Relaxed structures: Cmcm NiB(010) on Fm-3m SrSe(100)

9 cells of NiB(010) on 4 of SrSe(100), with [001] along [011]; the film is strained by +1.3% and −0.4% in the plane and −0.2% along its normal. The learned potential PET-MAD placed the film on the substrate, for up to three pairs of terminations. DFT then relaxed up to 6 Å on each side of the interface, with the rest of the substrate held and the rest of the film rigid, and the same atoms of each slab alone.

The interface (54 B, 54 Ni, 24 Se and 24 Sr atoms), relaxed in r2SCAN+rVV10:
156
Lattice="8.8405 0 0 0 8.8405 0 0 0 40.96" pbc="T T F"
Se 0.001 0.004 6.754
Se 4.421 0.004 6.754
Sr 2.212 2.214 6.836
Sr 6.632 2.214 6.836
Se 0.001 4.425 6.754
Se 4.421 4.425 6.754
Sr 2.212 6.634 6.836
Sr 6.632 6.634 6.836
Sr 0.005 0.005 9.873
Sr 4.425 0.005 9.873
Se 2.211 2.214 9.899
Se 6.631 2.214 9.899
Sr 0.005 4.425 9.873
Sr 4.425 4.425 9.873
Se 2.211 6.634 9.899
Se 6.631 6.634 9.899
Se 0 0 13.009
Se 4.42 0 13.009
Sr 2.21 2.21 13.009
Sr 6.63 2.21 13.009
Se 0 4.42 13.009
Se 4.42 4.42 13.009
Sr 2.21 6.63 13.009
Sr 6.63 6.63 13.009
Sr 0 0 16.135
Sr 4.42 0 16.135
Se 2.21 2.21 16.135
Se 6.63 2.21 16.135
Sr 0 4.42 16.135
Sr 4.42 4.42 16.135
Se 2.21 6.63 16.135
Se 6.63 6.63 16.135
Se 4.417 0 19.2
Se 8.838 0 19.236
Sr 2.214 2.204 19.255
Sr 6.621 2.203 19.255
Se 4.418 4.42 19.256
Se 8.837 4.42 19.289
Sr 2.214 6.637 19.255
Sr 6.621 6.637 19.256
Sr 4.413 0.001 22.288
Sr 8.837 8.84 22.34
Se 2.248 2.154 22.38
Se 6.58 2.151 22.381
Sr 4.416 4.419 22.382
Sr 8.835 4.42 22.412
Se 2.249 6.687 22.382
Se 6.579 6.689 22.383
Ni 2.834 1.54 24.878
Ni 5.973 1.547 24.88
Ni 2.834 7.315 24.88
Ni 5.972 7.308 24.881
Ni 2.909 4.427 25.144
Ni 5.895 4.428 25.147
Ni 8.822 1.48 25.158
Ni 8.822 7.375 25.16
B 4.402 0.007 25.34
Ni 8.823 4.428 25.254
B 1.438 0.007 25.448
B 7.365 0.007 25.45
B 4.402 2.964 25.466
B 4.402 5.891 25.468
B 1.436 2.976 25.556
B 7.369 2.977 25.558
B 1.436 5.879 25.558
B 7.369 5.878 25.56
B 2.953 0.007 26.347
B 5.851 0.007 26.344
B 8.823 0.007 26.541
B 2.951 2.915 26.483
B 5.853 2.916 26.487
B 2.95 5.94 26.485
B 5.854 5.939 26.488
B 8.823 2.925 26.59
B 8.823 5.93 26.591
Ni 4.402 1.454 27.044
Ni 4.402 7.401 27.045
Ni 1.496 1.457 27.107
Ni 7.308 1.457 27.107
Ni 1.496 7.398 27.107
Ni 7.308 7.398 27.108
Ni 1.47 4.427 27.183
Ni 4.401 4.427 27.158
Ni 7.335 4.427 27.184
Ni 2.947 0.007 28.576
Ni 5.857 0.007 28.577
Ni 8.822 0.007 28.594
Ni 2.939 2.929 28.592
Ni 5.864 2.93 28.592
Ni 8.822 2.929 28.617
Ni 2.939 5.925 28.592
Ni 5.865 5.924 28.592
Ni 8.822 5.925 28.617
B 4.402 1.471 29.146
B 4.402 7.384 29.146
B 1.462 1.47 29.165
B 7.341 1.47 29.165
B 1.46 4.427 29.185
B 4.402 4.427 29.172
B 7.343 4.427 29.185
B 1.462 7.384 29.165
B 7.341 7.384 29.165
B 2.928 1.48 30.174
B 5.875 1.48 30.174
B 8.822 1.48 30.174
B 2.928 4.427 30.174
B 5.875 4.427 30.174
B 8.822 4.427 30.174
B 2.928 7.374 30.174
B 5.875 7.374 30.174
B 8.822 7.374 30.174
Ni 1.451 0.007 30.733
Ni 4.397 0.007 30.733
Ni 7.344 0.007 30.733
Ni 1.451 2.954 30.733
Ni 4.397 2.954 30.733
Ni 7.344 2.954 30.733
Ni 1.451 5.901 30.733
Ni 4.397 5.901 30.733
Ni 7.344 5.901 30.733
Ni 2.926 1.481 32.215
Ni 5.873 1.481 32.215
Ni 8.82 1.481 32.215
Ni 2.926 4.427 32.215
Ni 5.873 4.427 32.215
Ni 8.82 4.427 32.215
Ni 2.926 7.374 32.215
Ni 5.873 7.374 32.215
Ni 8.82 7.374 32.215
B 1.454 0.011 32.82
B 4.401 0.011 32.82
B 7.348 0.011 32.82
B 1.454 2.958 32.82
B 4.401 2.958 32.82
B 7.348 2.958 32.82
B 1.454 5.905 32.82
B 4.401 5.905 32.82
B 7.348 5.905 32.82
B 2.928 0.009 33.846
B 5.875 0.009 33.846
B 8.821 0.009 33.846
B 2.928 2.956 33.846
B 5.875 2.956 33.846
B 8.821 2.956 33.846
B 2.928 5.903 33.846
B 5.875 5.903 33.846
B 8.821 5.903 33.846
Ni 1.454 1.486 34.248
Ni 4.401 1.486 34.248
Ni 7.348 1.486 34.248
Ni 1.454 4.433 34.248
Ni 4.401 4.433 34.248
Ni 7.348 4.433 34.248
Ni 1.454 7.38 34.248
Ni 4.401 7.38 34.248
Ni 7.348 7.38 34.248

The strained slab of Cmcm NiB(010) alone (54 B and 54 Ni atoms), relaxed in r2SCAN+rVV10:
108
Lattice="8.8405 0 0 0 8.8405 0 0 0 22.4" pbc="T T F"
Ni 2.924 1.479 6.618
Ni 5.87 1.479 6.618
Ni 8.817 1.479 6.618
Ni 2.924 4.426 6.618
Ni 5.87 4.426 6.618
Ni 8.817 4.426 6.618
Ni 2.924 7.373 6.618
Ni 5.87 7.373 6.618
Ni 8.817 7.373 6.618
B 1.45 0.005 6.997
B 4.397 0.005 6.997
B 7.344 0.005 6.997
B 1.45 2.952 6.997
B 4.397 2.952 6.997
B 7.344 2.952 6.997
B 1.45 5.899 6.997
B 4.397 5.899 6.997
B 7.344 5.899 6.997
B 2.924 0.005 8.022
B 5.871 0.005 8.022
B 8.817 0.005 8.022
B 2.924 2.952 8.022
B 5.871 2.952 8.022
B 8.817 2.952 8.022
B 2.924 5.899 8.022
B 5.871 5.899 8.022
B 8.817 5.899 8.022
Ni 1.451 1.479 8.649
Ni 4.397 1.479 8.649
Ni 7.344 1.479 8.649
Ni 1.451 4.426 8.649
Ni 4.397 4.426 8.649
Ni 7.344 4.426 8.649
Ni 1.451 7.372 8.649
Ni 4.397 7.372 8.649
Ni 7.344 7.372 8.649
Ni 2.924 0.005 10.12
Ni 5.871 0.005 10.12
Ni 8.818 0.005 10.12
Ni 2.924 2.952 10.12
Ni 5.871 2.952 10.12
Ni 8.818 2.952 10.12
Ni 2.924 5.899 10.12
Ni 5.871 5.899 10.12
Ni 8.818 5.899 10.12
B 1.45 1.478 10.691
B 4.397 1.478 10.691
B 7.344 1.478 10.691
B 1.45 4.425 10.691
B 4.397 4.425 10.691
B 7.344 4.425 10.691
B 1.45 7.372 10.691
B 4.397 7.372 10.691
B 7.344 7.372 10.691
B 2.924 1.478 11.699
B 5.871 1.478 11.699
B 8.818 1.478 11.699
B 2.924 4.425 11.699
B 5.871 4.425 11.699
B 8.818 4.425 11.699
B 2.924 7.372 11.699
B 5.871 7.372 11.699
B 8.818 7.372 11.699
Ni 1.446 0.005 12.258
Ni 4.393 0.005 12.258
Ni 7.34 0.005 12.258
Ni 1.446 2.952 12.258
Ni 4.393 2.952 12.258
Ni 7.34 2.952 12.258
Ni 1.446 5.899 12.258
Ni 4.393 5.899 12.258
Ni 7.34 5.899 12.258
Ni 2.922 1.479 13.741
Ni 5.868 1.479 13.741
Ni 8.815 1.479 13.741
Ni 2.922 4.425 13.741
Ni 5.868 4.425 13.741
Ni 8.815 4.425 13.741
Ni 2.922 7.372 13.741
Ni 5.868 7.372 13.741
Ni 8.815 7.372 13.741
B 1.45 0.009 14.346
B 4.397 0.009 14.346
B 7.343 0.009 14.346
B 1.45 2.956 14.346
B 4.397 2.956 14.346
B 7.343 2.956 14.346
B 1.45 5.903 14.346
B 4.397 5.903 14.346
B 7.343 5.903 14.346
B 2.923 0.007 15.371
B 5.87 0.007 15.371
B 8.817 0.007 15.371
B 2.923 2.954 15.371
B 5.87 2.954 15.371
B 8.817 2.954 15.371
B 2.923 5.901 15.371
B 5.87 5.901 15.371
B 8.817 5.901 15.371
Ni 1.45 1.484 15.774
Ni 4.397 1.484 15.774
Ni 7.343 1.484 15.774
Ni 1.45 4.431 15.774
Ni 4.397 4.431 15.774
Ni 7.343 4.431 15.774
Ni 1.45 7.378 15.774
Ni 4.397 7.378 15.774
Ni 7.343 7.378 15.774
